Relaxed surfaces of Al4AsP3 (P63mc)

Miller indices refer to the conventional cell with roughly a = 7.8 Å, c = 6.4 Å. A slab's termination, or an adsorbate's site, needn't be the most stable one. Unless it was free, the lattice is the bulk crystal's, which may come from another functional.

A (10-10) slab (16 Al, 4 As and 12 P atoms), relaxed in r2SCAN+rVV10:
32
Lattice="6.3975 0 0 0 7.7878 0 0 0 25.1607" pbc="T T F"
As 0.715 3.894 6.68
P 0.737 0 6.826
Al 2.887 0 7.483
Al 2.912 3.894 7.487
Al 0.109 1.931 8.011
Al 0.109 5.857 8.011
P 4.066 1.935 8.087
P 4.066 5.853 8.087
P 0.845 1.947 10.3
Al 3.224 1.908 10.344
P 0.845 5.84 10.3
Al 3.224 5.88 10.344
Al 0.046 0 11.381
Al 0.123 3.894 11.444
P 4.061 0 11.454
As 4.063 3.894 11.474
As 0.865 0 13.686
Al 3.321 0 13.717
P 0.862 3.894 13.707
Al 3.245 3.894 13.78
Al 0.025 1.986 14.817
Al 0.025 5.802 14.817
P 4.043 1.946 14.861
P 4.043 5.841 14.861
P 0.867 1.959 17.074
Al 3.308 1.963 17.15
P 0.867 5.829 17.074
Al 3.308 5.824 17.15
Al 6.111 0 17.674
Al 6.086 3.894 17.677
P 3.936 3.894 18.335
As 3.914 0 18.481

A (10-10) slab (16 Al, 4 As and 12 P atoms), relaxed in r2SCAN+rVV10:
32
Lattice="6.3975 0 0 0 7.7878 0 0 0 25.204" pbc="T T F"
P 0.729 1.947 6.793
P 0.729 5.841 6.793
Al 2.864 1.992 7.482
Al 2.864 5.795 7.482
Al 0.185 0 8.017
Al 0.094 3.894 7.961
As 4.081 0 8.072
P 4.062 3.894 8.117
P 0.846 0 10.337
As 0.841 3.894 10.324
Al 3.224 0 10.412
Al 3.294 3.894 10.406
Al 0.047 1.906 11.481
P 4.06 1.931 11.494
Al 0.047 5.881 11.481
P 4.06 5.857 11.494
P 0.862 1.931 13.71
Al 3.246 1.906 13.723
P 0.862 5.857 13.71
Al 3.246 5.881 13.723
Al 0.025 0 14.792
Al 0.095 3.894 14.798
P 4.045 0 14.868
As 4.039 3.894 14.88
As 0.883 0 17.132
P 0.863 3.894 17.087
Al 3.384 0 17.187
Al 3.292 3.894 17.243
Al 6.063 1.992 17.722
Al 6.063 5.795 17.722
P 3.928 1.947 18.411
P 3.928 5.841 18.411

A (11-20) slab (24 Al, 6 As and 18 P atoms), relaxed in r2SCAN+rVV10 with the first 16 atoms held:
48
Lattice="6.3975 0 0 0 13.4888 0 0 0 23.6923" pbc="T T F"
P 0.802 1.119 10.901
Al 3.18 1.102 10.929
P 4 5.626 10.882
Al 6.379 5.642 10.854
Al 3.18 7.847 10.854
P 0.802 7.863 10.882
P 4 12.37 10.901
Al 6.379 12.386 10.929
P 4 2.238 12.838
Al 6.379 2.205 12.838
As 0.805 4.496 12.838
Al 3.256 4.496 12.838
Al 0.057 8.993 12.838
As 4.004 8.993 12.838
P 0.802 11.251 12.838
Al 3.18 11.284 12.838
P 0.754 1.245 6.853
P 3.954 5.552 6.876
P 0.755 7.937 6.876
P 3.953 12.244 6.853
Al 2.918 0.725 7.409
Al 6.142 5.962 7.448
Al 2.943 7.527 7.448
Al 6.117 12.764 7.409
Al 0.083 2.22 8.891
As 4.008 2.262 8.923
P 0.805 4.495 8.931
Al 3.202 4.578 8.882
Al 0.003 8.91 8.882
P 4.004 8.994 8.931
As 0.809 11.227 8.923
Al 3.281 11.269 8.891
P 0.809 1.1 14.775
Al 3.212 1.148 14.828
P 4.01 5.629 14.802
P 0.811 7.86 14.802
Al 0.013 12.341 14.828
P 4.008 12.388 14.775
Al 0.01 5.615 14.892
Al 3.209 7.874 14.892
Al 6.187 2.595 16.273
Al 2.948 4.158 16.287
Al 6.147 9.331 16.287
Al 2.988 10.894 16.273
P 0.768 4.587 16.868
P 3.966 8.902 16.868
As 3.951 2.103 16.966
As 0.752 11.386 16.966

A (21-30) slab (40 Al, 10 As and 30 P atoms), relaxed in r2SCAN+rVV10:
80
Lattice="6.3975 0 0 0 20.6045 0 0 0 25.8324" pbc="T T F"
P 0.789 3.748 6.829
P 0.789 14.05 6.845
As 3.989 1.285 7.189
P 4.001 11.708 7.288
Al 2.952 3.41 7.492
Al 2.961 13.738 7.498
Al 6.217 1.912 7.804
Al 6.187 12.223 7.792
As 0.743 17.764 7.944
P 0.765 7.421 8.031
Al 0.101 5.223 8.543
Al 0.11 15.491 8.592
P 4.071 5.121 8.66
Al 2.906 7.142 8.688
P 4.071 15.452 8.665
Al 2.945 17.503 8.731
Al 3.236 11.1 9.425
P 0.84 0.704 9.542
Al 3.239 0.732 9.456
P 0.842 11.017 9.502
Al 0.127 8.751 9.854
As 4.057 8.842 9.933
Al 0.051 19.076 9.872
P 4.047 19.149 9.969
As 0.844 4.418 10.773
Al 3.305 4.387 10.83
P 0.848 14.722 10.755
Al 3.234 14.665 10.788
Al 0.038 2.157 11.247
P 4.049 2.163 11.201
Al 0.04 12.524 11.176
P 4.051 12.482 11.2
P 0.846 8.091 12.042
P 0.844 18.404 12.028
Al 3.225 8.103 12.13
Al 3.223 18.457 12.095
Al 0.044 5.915 12.523
P 4.058 5.908 12.488
Al 0.123 16.184 12.482
As 4.063 16.195 12.492
Al 3.243 1.444 13.31
P 0.859 1.451 13.344
As 0.864 11.769 13.34
Al 3.322 11.779 13.35
Al 0.024 9.506 13.738
Al 0.026 19.86 13.702
P 4.043 9.559 13.804
P 4.045 19.872 13.79
P 0.85 5.196 14.631
Al 3.237 5.202 14.585
P 0.852 15.481 14.632
Al 3.239 15.44 14.656
Al 0.106 2.971 15.003
Al 0.035 13.298 15.045
As 4.043 2.941 15.059
P 4.047 13.241 15.078
P 0.848 8.814 15.864
As 0.858 19.121 15.899
Al 3.249 8.888 15.96
Al 3.325 19.212 15.979
P 4.039 6.655 16.29
P 4.041 16.947 16.33
Al 0.041 6.626 16.376
Al 0.037 16.863 16.408
Al 6.104 0.217 17.144
Al 6.144 10.461 17.101
P 0.872 2.238 17.172
P 0.873 12.512 17.167
Al 3.309 12.472 17.24
Al 3.3 2.136 17.29
P 3.963 20.542 17.801
As 3.942 10.199 17.888
Al 3.018 5.446 18.028
Al 2.988 15.74 18.04
Al 6.151 3.949 18.34
Al 6.16 14.226 18.335
P 0.803 16.255 18.544
As 0.79 6.074 18.643
P 3.988 3.611 19.004
P 3.988 13.913 18.987

A (20-23) slab (48 Al, 12 As and 36 P atoms), relaxed in r2SCAN+rVV10 with the first 32 atoms held:
96
Lattice="7.7878 0 0 3.8939 23.9394 0 0 0 23.5096" pbc="T T F"
P 1.956 8.784 10.573
P 5.832 8.784 10.573
P 3.894 20.767 10.565
As 7.788 20.76 10.573
Al 1.909 0.922 10.79
Al 5.878 0.922 10.79
Al 7.788 12.946 10.755
Al 3.894 12.95 10.842
As 3.894 2.33 10.874
P 7.788 2.32 10.876
P 5.85 14.303 10.868
P 9.726 14.303 10.868
Al 1.984 6.468 11.067
Al 5.803 6.468 11.067
Al 7.788 18.383 11.102
Al 3.894 18.46 11.143
P 3.894 5.947 12.367
As 7.788 5.94 12.376
P 5.85 17.904 12.376
P 9.726 17.904 12.376
Al 1.984 10.041 12.592
Al 5.803 10.041 12.592
Al 3.894 22.066 12.557
Al 7.788 22.07 12.645
P 3.894 11.439 12.679
As 7.788 11.45 12.676
P 5.832 23.422 12.67
P 9.744 23.422 12.67
Al 3.894 3.64 12.945
Al 7.788 3.563 12.904
Al 5.878 15.588 12.869
Al 9.697 15.588 12.869
As 7.012 2.684 6.802
P 4.597 2.623 6.893
P 6.646 14.614 6.904
P 8.927 14.614 6.903
As 7.806 8.2 7.02
P 3.878 8.139 7.143
P 9.738 20.129 7.11
P 5.835 20.161 7.118
Al 1.965 7.004 7.743
Al 5.825 7.077 7.743
Al 3.9 19.043 7.703
Al 7.78 19.107 7.799
Al 7.671 0.711 7.985
Al 6.021 12.688 7.969
Al 9.553 12.687 7.966
Al 4.029 0.738 8.075
As 3.893 11.733 8.644
P 5.836 23.712 8.668
P 7.788 11.506 8.849
P 9.759 23.492 8.839
Al 3.988 3.808 8.882
Al 5.973 15.722 8.932
Al 9.601 15.724 8.928
Al 7.706 3.788 8.965
P 1.953 5.062 9.029
As 3.894 17.027 9.013
P 5.845 5.213 9.117
P 7.786 17.187 9.118
Al 3.892 9.248 9.217
Al 9.777 21.158 9.215
Al 5.8 21.287 9.181
Al 7.789 9.175 9.277
P 1.945 3.046 14.136
P 5.846 3.024 14.13
As 3.893 15.008 14.147
P 7.786 15.006 14.131
Al 3.892 7.182 14.434
P 1.943 8.557 14.45
P 5.845 8.553 14.446
Al 5.861 19.123 14.447
Al 7.79 7.204 14.527
Al 9.667 19.108 14.481
As 3.848 20.526 14.464
P 7.78 20.53 14.455
Al 1.943 0.746 14.827
Al 5.889 0.675 14.772
Al 7.789 12.667 14.844
Al 3.893 12.653 14.877
Al 5.876 4.721 15.731
Al 7.773 16.703 15.733
Al 1.917 4.737 15.751
Al 3.886 16.782 15.78
Al 2.617 10.223 15.959
Al 5.172 10.221 15.956
Al 4.571 22.238 16.018
Al 7.117 22.165 16.008
P 7.775 0.45 16.121
As 3.966 0.446 16.223
P 5.878 12.358 16.155
P 9.699 12.36 16.159
P 7.785 5.821 16.432
P 5.858 17.817 16.417
P 9.694 17.798 16.433
As 3.903 5.848 16.509
